Relaxed surfaces of Si3N2O3 (Ima2)

Miller indices refer to the conventional cell with roughly a = 28.2 Å, b = 5.6 Å, c = 4.9 Å. A slab's termination, or an adsorbate's site, needn't be the most stable one. Unless it was free, the lattice is the bulk crystal's, which may come from another functional.

A (110) slab (32 N, 48 O and 48 Si atoms), relaxed in r2SCAN:
128
Lattice="4.887 0 0 0 28.7175 0 0 0 24.7495" pbc="T T F"
O 1.241 13.629 6.366
O 1.03 10.893 6.524
O 3.433 25.137 6.56
N 3.116 9.101 7.118
N 0.69 23.435 7.115
Si 0.827 12.39 7.232
Si 1.629 9.672 7.34
Si 4.054 23.847 7.341
Si 3.14 26.55 7.285
O 1.602 26.735 7.662
O 4.179 12.368 7.763
N 3.136 4.247 8.178
N 0.627 18.594 8.188
O 1.008 2.432 8.412
O 3.406 16.746 8.425
Si 3.874 8.52 8.48
Si 1.393 22.811 8.502
Si 1.627 3.92 8.588
O 3.821 6.895 8.566
N 0.66 9.018 8.581
O 1.729 12.237 8.63
Si 4.021 18.21 8.602
O 1.324 21.209 8.603
N 3.071 23.31 8.6
O 4.084 26.847 8.557
Si 3.236 12.667 9.014
Si 0.75 27.119 9.011
Si 3.864 5.392 9.16
Si 1.372 19.687 9.184
O 0.998 28.658 9.325
O 3.357 14.239 9.411
N 0.65 4.974 9.471
N 3.049 19.297 9.491
Si 0.672 1.486 9.692
Si 3.068 15.769 9.691
N 3.124 9.154 9.954
N 0.635 23.487 9.952
O 4.015 1.588 10.104
Si 1.44 8.86 10.138
O 1.537 16.02 10.115
Si 3.843 23.173 10.176
O 1.147 26.163 10.227
O 3.67 11.833 10.337
O 1.147 7.367 10.709
N 3.116 5.419 10.76
Si 1.435 5.78 10.824
N 0.625 19.747 10.792
Si 3.827 20.087 10.837
O 3.55 21.693 10.763
O 1.595 1.977 10.925
Si 3.875 10.341 10.95
O 3.99 16.322 10.933
Si 1.38 24.687 10.934
N 3.065 24.371 11.15
N 0.668 9.997 11.185
Si 3.13 1.852 11.441
Si 0.636 16.182 11.434
O 3.609 3.165 12.212
Si 3.87 4.788 12.173
N 0.669 5.15 12.236
Si 1.366 19.095 12.197
O 1.072 17.493 12.284
N 3.058 19.47 12.269
O 3.266 0.56 12.376
O 0.822 14.9 12.373
N 3.112 10.31 12.513
O 1.166 12.295 12.537
N 0.614 24.708 12.48
O 3.515 26.685 12.466
Si 1.426 10.672 12.576
Si 3.81 25.082 12.553
Si 0.687 13.608 13.308
Si 3.079 27.996 13.315
N 3.112 5.463 13.564
N 0.621 19.806 13.6
Si 1.432 5.119 13.8
O 4.038 13.483 13.824
Si 3.823 19.491 13.815
O 1.546 27.855 13.817
Si 3.878 9.68 13.926
Si 1.383 24.091 13.912
O 3.591 8.093 14.041
N 0.673 10.041 13.99
O 1.106 22.484 13.987
N 3.069 24.431 13.958
O 1.226 3.627 14.413
O 3.59 18.015 14.523
Si 3.883 6.6 14.611
O 1.572 13.872 14.645
Si 1.399 21.005 14.573
O 3.981 28.158 14.635
N 0.681 6.306 14.796
N 3.079 20.691 14.798
Si 3.115 13.974 15.057
Si 0.625 28.408 15.058
O 0.914 1.221 15.339
N 3.093 10.486 15.278
N 0.605 24.88 15.258
O 3.442 15.519 15.424
Si 1.421 10.068 15.59
Si 3.816 24.49 15.566
Si 0.792 2.793 15.736
Si 3.194 17.059 15.738
O 4.172 3.223 16.12
N 0.627 20.868 16.15
O 3.767 22.969 16.147
Si 1.577 25.967 16.148
N 3.103 6.442 16.168
O 1.377 8.565 16.183
Si 4.07 11.54 16.161
O 1.64 17.33 16.193
Si 3.836 21.366 16.247
Si 1.431 6.94 16.269
O 3.451 13.028 16.338
O 0.963 27.431 16.325
N 0.692 11.213 16.571
N 3.071 25.584 16.561
O 1.736 3.092 16.987
O 4.045 17.443 17.087
Si 4.073 5.788 17.41
Si 1.61 20.331 17.408
Si 3.271 3.07 17.518
Si 0.696 17.628 17.464
N 0.672 6.359 17.631
N 3.134 20.742 17.634
O 3.474 4.567 18.226
O 0.99 19.04 18.19
O 3.685 1.831 18.384

A (110) slab (16 N, 24 O and 24 Si atoms), relaxed in r2SCAN with the first 23 atoms held:
64
Lattice="4.887 0 0 2.4435 14.3587 0 0 0 24.1366" pbc="T T F"
Si 3.821 10.344 10.197
O 1.639 1.996 10.334
N 5.484 9.943 10.39
Si 3.21 1.883 10.69
Si 3.821 4.804 11.303
N 5.484 5.248 11.327
O 3.513 0.551 11.532
O 3.649 3.199 11.499
O 6.093 12.261 11.566
N 3.041 10.212 11.737
Si 6.264 10.656 11.762
Si 5.653 13.577 12.375
N 3.041 5.517 12.675
O 4.082 13.464 12.731
Si 1.377 5.116 12.868
Si 3.821 9.686 13.182
N 5.489 10.132 13.222
O 1.206 3.56 13.304
O 3.638 8.078 13.276
O 6.526 13.665 13.738
Si 3.821 6.557 13.807
N 5.489 6.161 14.015
Si 3.21 13.907 14.024
Si 5.653 11.27 6.906
N 3.044 4.331 7.196
O 4.199 12.029 7.161
O 3.762 6.947 7.634
Si 1.608 3.875 7.745
N 5.444 9.339 7.73
O 1.163 2.341 7.751
Si 4.085 8.441 8.029
O 6.608 12.145 7.963
Si 3.803 5.359 8.244
Si 3.232 12.612 8.331
N 5.468 4.965 8.549
O 3.385 14.218 8.618
Si 0.752 1.412 9.046
N 3.047 9.229 9.079
Si 6.249 8.966 9.226
O 4.086 1.743 9.328
O 5.971 7.387 9.577
O 3.638 11.862 9.7
N 3.05 5.412 9.842
Si 1.362 5.793 9.897
O 1.004 1.124 14.225
N 3.035 10.437 14.522
Si 0.794 2.673 14.618
Si 6.276 9.986 14.773
O 4.158 3.066 14.988
N 3.041 6.357 15.347
O 6.169 8.457 15.277
O 3.675 13.018 15.274
Si 1.368 6.838 15.464
Si 3.782 11.458 15.75
O 1.718 3.054 15.869
N 5.448 11.01 15.873
Si 3.255 2.896 16.376
Si 4.04 5.663 16.554
N 5.493 6.293 16.831
O 3.62 1.567 17.133
O 3.521 4.317 17.205
N 2.95 11.167 17.187
Si 6.225 11.503 17.315
O 5.326 12.109 18.417

A (010) slab (32 N, 48 O and 48 Si atoms), relaxed in r2SCAN:
128
Lattice="4.887 0 0 0 28.1615 0 0 0 26.4048" pbc="T T F"
O 1.026 2.811 6.644
O 1.015 11.401 6.647
N 3.176 4.585 6.822
N 3.102 9.524 6.824
Si 1.647 4.259 7.125
O 1.222 14.107 7.079
Si 1.624 10.036 7.172
Si 0.69 1.669 7.713
Si 0.814 12.712 7.661
O 3.808 7.076 7.817
Si 3.859 8.703 8.042
O 4.045 1.5 8.08
Si 3.87 5.498 8.054
O 4.169 12.557 8.179
N 0.656 5.005 8.256
N 0.649 9.129 8.251
O 1.647 1.561 8.989
O 1.718 12.267 8.996
Si 3.203 1.396 9.495
Si 3.223 12.614 9.461
N 3.106 5.114 9.604
N 3.106 8.986 9.62
Si 1.424 8.658 9.735
O 3.442 16.743 9.748
Si 1.431 5.494 9.767
O 3.443 25.455 9.769
N 0.646 18.617 9.891
N 0.67 23.617 9.899
O 1.157 7.06 9.999
O 3.445 28.097 10.076
O 3.361 14.072 10.162
Si 4.04 18.154 10.214
Si 4.051 24.029 10.241
O 3.615 2.574 10.481
O 3.646 11.518 10.591
Si 3.849 4.184 10.843
Si 3.855 9.928 10.85
Si 3.087 15.515 10.762
O 1.34 21.102 10.844
Si 3.113 26.678 10.792
N 0.648 4.53 10.974
N 0.645 9.53 11.004
Si 1.39 19.495 11.087
Si 1.396 22.701 11.098
O 1.552 15.665 11.219
O 1.566 26.675 11.204
N 3.063 19.024 11.309
N 3.073 23.161 11.311
O 4.002 15.76 12.103
O 4.034 26.49 12.105
N 3.08 4.505 12.35
N 3.089 9.53 12.364
Si 1.387 4.158 12.508
Si 1.404 9.878 12.508
Si 0.656 15.541 12.546
Si 0.688 26.707 12.574
N 0.644 19.183 12.674
N 0.649 23.012 12.668
O 1.093 2.566 12.757
O 1.153 11.468 12.832
Si 3.845 19.517 12.789
Si 3.854 22.675 12.811
O 3.561 21.093 13.056
O 0.856 -0.002 13.22
O 0.856 14.079 13.185
O 3.561 7.012 13.348
Si 3.845 5.436 13.616
Si 3.854 8.594 13.593
O 1.093 16.647 13.647
O 1.153 25.549 13.573
N 0.644 5.102 13.73
N 0.649 8.931 13.737
Si 0.688 12.626 13.83
Si 0.656 1.46 13.859
Si 1.387 18.239 13.896
Si 1.404 23.959 13.897
N 3.089 23.61 14.041
N 3.08 18.585 14.055
O 4.002 1.679 14.302
O 4.034 12.409 14.3
N 3.063 4.943 15.096
N 3.073 9.081 15.094
O 1.552 1.584 15.186
O 1.566 12.594 15.201
Si 1.39 5.415 15.318
Si 1.396 8.62 15.307
N 0.648 18.611 15.431
N 0.645 23.611 15.4
Si 3.087 1.434 15.643
O 1.34 7.021 15.561
Si 3.113 12.597 15.612
Si 3.849 18.265 15.562
Si 3.855 24.009 15.555
O 3.646 25.599 15.814
O 3.615 16.654 15.924
Si 4.04 4.073 16.191
Si 4.051 9.949 16.164
O 3.361 28.153 16.243
O 3.445 14.016 16.329
O 1.157 21.14 16.406
N 0.646 4.536 16.514
N 0.67 9.536 16.505
O 3.443 11.374 16.636
Si 1.431 19.575 16.638
O 3.442 2.662 16.657
Si 1.424 22.739 16.67
N 3.106 19.195 16.8
N 3.106 23.067 16.785
Si 3.203 15.477 16.909
Si 3.223 26.695 16.944
O 1.647 15.642 17.416
O 1.718 26.348 17.409
N 0.656 19.086 18.149
N 0.649 23.21 18.154
O 4.169 26.637 18.226
O 4.045 15.581 18.325
Si 3.87 19.579 18.35
Si 3.859 22.783 18.363
O 3.808 21.157 18.588
Si 0.69 15.749 18.692
Si 0.814 26.793 18.744
Si 1.624 24.117 19.233
O 1.222 0.026 19.326
Si 1.647 18.34 19.28
N 3.176 18.666 19.583
N 3.102 23.605 19.581
O 1.026 16.892 19.76
O 1.015 25.482 19.758

A (100) slab (8 N, 12 O and 12 Si atoms), relaxed in r2SCAN:
32
Lattice="4.887 0 0 0 5.6236 0 0 0 27.8007" pbc="T T F"
O 1.116 3.33 6.786
Si 1.324 3.389 8.285
N 3.001 3.517 8.946
Si 3.834 4.942 8.875
N 0.586 4.903 9.008
N 3.01 0.725 9.207
N 0.597 2.118 9.304
Si 1.352 0.651 9.712
Si 3.831 2.193 9.678
O 1.284 0.48 11.332
O 3.619 2.244 11.297
O 4.126 4.672 12.146
O 1.679 3.686 12.308
Si 3.247 3.332 12.421
Si 0.794 5.036 12.425
O 0.99 0 13.9
O 3.611 2.812 13.9
Si 0.794 0.588 15.376
Si 3.247 2.292 15.379
O 1.679 1.937 15.492
O 4.126 0.951 15.655
O 3.619 3.379 16.503
O 1.284 5.143 16.469
Si 3.831 3.43 18.123
Si 1.352 4.972 18.089
N 0.597 3.506 18.497
N 3.01 4.898 18.594
N 0.586 0.721 18.792
Si 3.834 0.682 18.925
N 3.001 2.106 18.855
Si 1.324 2.234 19.516
O 1.116 2.293 21.015

A (310) slab (24 N, 36 O and 36 Si atoms), relaxed in r2SCAN with the first 51 atoms held:
96
Lattice="4.887 0 0 2.4435 16.4141 0 0 0 29.8204" pbc="T T F"
Si 3.21 11.972 11.171
N 0.597 2.911 11.541
Si 3.821 2.484 11.667
N 5.489 8.147 11.684
O 4.082 15.928 11.697
Si 3.821 7.713 11.796
Si 5.653 15.941 12.071
O 3.649 1.038 12.39
O 3.638 6.231 12.425
N 3.041 3.617 12.72
O 3.649 11.54 12.655
N 3.045 8.851 12.859
Si 1.377 3.304 13.036
Si 1.378 8.547 13.188
O 5.956 14.969 13.312
Si 3.821 4.977 13.436
Si 3.821 10.22 13.588
N 5.489 4.673 13.765
N 5.484 9.907 13.905
O 1.206 1.984 13.969
O 1.195 7.293 14.199
O 6.093 12.486 14.234
Si 5.653 13.997 14.553
Si 1.378 5.811 14.828
N 3.045 5.377 14.94
O 4.082 14.01 14.927
Si 6.264 11.04 14.957
N 3.041 10.614 15.083
Si 0.766 1.553 15.453
O 4.082 1.876 15.641
O 1.069 0 15.724
O 6.526 14.538 15.808
Si 3.21 14.862 15.995
N 5.484 5.801 16.365
O 1.639 2.404 16.522
Si 3.821 5.374 16.491
N 5.489 11.037 16.508
Si 3.821 10.604 16.62
Si 3.21 2.417 16.895
O 3.649 3.928 17.215
O 3.638 9.121 17.249
N 3.041 6.507 17.544
O 3.649 14.43 17.479
N 3.045 11.741 17.683
Si 1.377 6.194 17.86
Si 6.265 11.437 18.012
O 3.513 1.445 18.136
Si 3.821 7.867 18.26
Si 3.821 13.11 18.412
N 5.489 7.564 18.589
N 5.484 12.797 18.729
N 5.54 5.198 6.863
Si 4.08 4.719 7.312
O 3.558 3.256 7.531
N 3.072 0.634 7.957
N 3.075 5.921 8.031
Si 1.379 5.61 8.294
Si 1.608 0.45 8.584
Si 3.797 1.962 8.608
N 0.608 1.797 8.955
Si 3.88 6.995 9.033
N 5.528 7.018 9.069
O 3.546 15.46 9.115
O 6.08 9.619 9.339
O 1.23 4.457 9.429
Si 5.662 11.284 9.517
Si 1.391 2.95 10.035
N 3.064 2.533 10.101
Si 1.349 8.266 10.14
O 4.111 11.116 10.12
N 3.032 7.74 10.23
Si 3.183 15.044 10.666
O 6.511 15.414 10.804
O 6.537 11.667 10.905
O 3.537 13.532 10.941
O 1.164 4.944 18.86
O 6.109 10.169 18.983
O 5.814 15.439 19.28
Si 6.446 13.999 19.431
Si 3.107 0.633 19.504
Si 1.353 8.707 19.705
O 1.545 0.821 19.791
N 3.031 8.246 19.762
N 3.043 13.545 19.835
Si 5.581 4.698 20.41
O 0.735 3.131 20.632
O 4.108 5.356 20.606
O 4.02 1.111 20.714
Si 0.673 1.558 20.988
Si 4.007 8.049 21.157
N 5.482 8.688 21.18
O 1.655 5.463 21.44
Si 3.177 5.54 21.981
O 3.4 7.157 22.317
O 1.225 1.175 22.426
O 3.577 4.536 23.127
